Relaxed surfaces of CoBe (Pm-3m)

Miller indices refer to the conventional cell with roughly a = 2.6 Å. A slab's termination, or an adsorbate's site, needn't be the most stable one. Unless it was free, the lattice is the bulk crystal's, which may come from another functional.

A (110) slab (5 Be and 5 Co atoms, net moment 4.7 μB), relaxed in r2SCAN:
10
Lattice="2.5728 0 0 0 3.6385 0 0 0 21.2971" pbc="T T F"
Be 1.286 0 6.855
Co 0 1.819 7.105
Co 0 0 8.716
Be 1.286 1.819 8.937
Be 1.286 0 10.649
Co 0 1.819 10.649
Be 1.286 1.819 12.36
Co 0 0 12.581
Co 0 1.819 14.192
Be 1.286 0 14.443

A (110) slab with Cl added as an adsorbate (20 Be, 1 Cl and 20 Co atoms, net moment 17.1 μB), relaxed in r2SCAN with the first 24 atoms held:
41
Lattice="5.1457 3.6385 0 -5.1457 3.6385 0 0 0 21.2971" pbc="T T F"
Be -3.859 3.639 5.605
Be -1.286 3.639 5.605
Be 1.286 3.639 5.605
Be 3.859 3.639 5.605
Co -2.573 1.819 5.855
Co 0 1.819 5.855
Co 2.573 1.819 5.855
Co 0 5.458 5.855
Co 0 0 7.466
Co -2.573 3.639 7.466
Co 0 3.639 7.466
Co 2.573 3.639 7.466
Be -1.286 1.819 7.687
Be 1.286 1.819 7.687
Be -1.286 5.458 7.687
Be 1.286 5.458 7.687
Co -2.573 1.819 9.399
Co 0 1.819 9.399
Co 2.573 1.819 9.399
Be -3.859 3.639 9.399
Be -1.286 3.639 9.399
Be 1.286 3.639 9.399
Be 3.859 3.639 9.399
Co 0 5.458 9.399
Be 1.266 1.817 11.142
Be -1.286 5.386 11.117
Be 1.306 5.456 11.142
Be -1.286 1.914 11.187
Co -2.6 3.644 11.243
Co 0.028 3.644 11.243
Co 2.628 3.654 11.363
Co 5.091 3.654 11.363
Co 2.533 2.009 12.937
Co 0.039 5.648 12.937
Be -1.286 3.828 12.957
Co -2.566 1.861 13.081
Co -0.007 1.861 13.081
Be -3.698 3.742 13.091
Be 1.125 3.742 13.091
Be 3.859 3.683 13.48
Cl -1.286 1.399 14.994

A (110) slab with Cl added as an adsorbate (20 Be, 1 Cl and 20 Co atoms, net moment 16.1 μB), relaxed in r2SCAN with the first 24 atoms held:
41
Lattice="5.1457 3.6385 0 -5.1457 3.6385 0 0 0 21.2971" pbc="T T F"
Be -3.859 3.639 5.605
Be -1.286 3.639 5.605
Be 1.286 3.639 5.605
Be 3.859 3.639 5.605
Co -2.573 1.819 5.855
Co 0 1.819 5.855
Co 2.573 1.819 5.855
Co 0 5.458 5.855
Co 0 0 7.466
Co -2.573 3.639 7.466
Co 0 3.639 7.466
Co 2.573 3.639 7.466
Be -1.286 1.819 7.687
Be 1.286 1.819 7.687
Be -1.286 5.458 7.687
Be 1.286 5.458 7.687
Co -2.573 1.819 9.399
Co 0 1.819 9.399
Co 2.573 1.819 9.399
Be -3.859 3.639 9.399
Be -1.286 3.639 9.399
Be 1.286 3.639 9.399
Be 3.859 3.639 9.399
Co 0 5.458 9.399
Be 1.286 5.458 11.136
Be -1.24 1.819 11.168
Be 1.286 1.819 11.249
Be -1.333 5.458 11.168
Co -2.578 3.628 11.25
Co 0.005 3.649 11.25
Co 2.568 3.649 11.25
Co 0.005 7.267 11.25
Co -2.556 1.819 12.972
Be -3.859 3.632 13.005
Be -1.286 3.639 12.953
Be 1.286 3.645 13.005
Be 3.859 3.639 12.953
Co -0.017 5.458 12.972
Co -0.029 1.819 13.142
Co -2.544 5.458 13.142
Cl 1.286 1.819 14.997
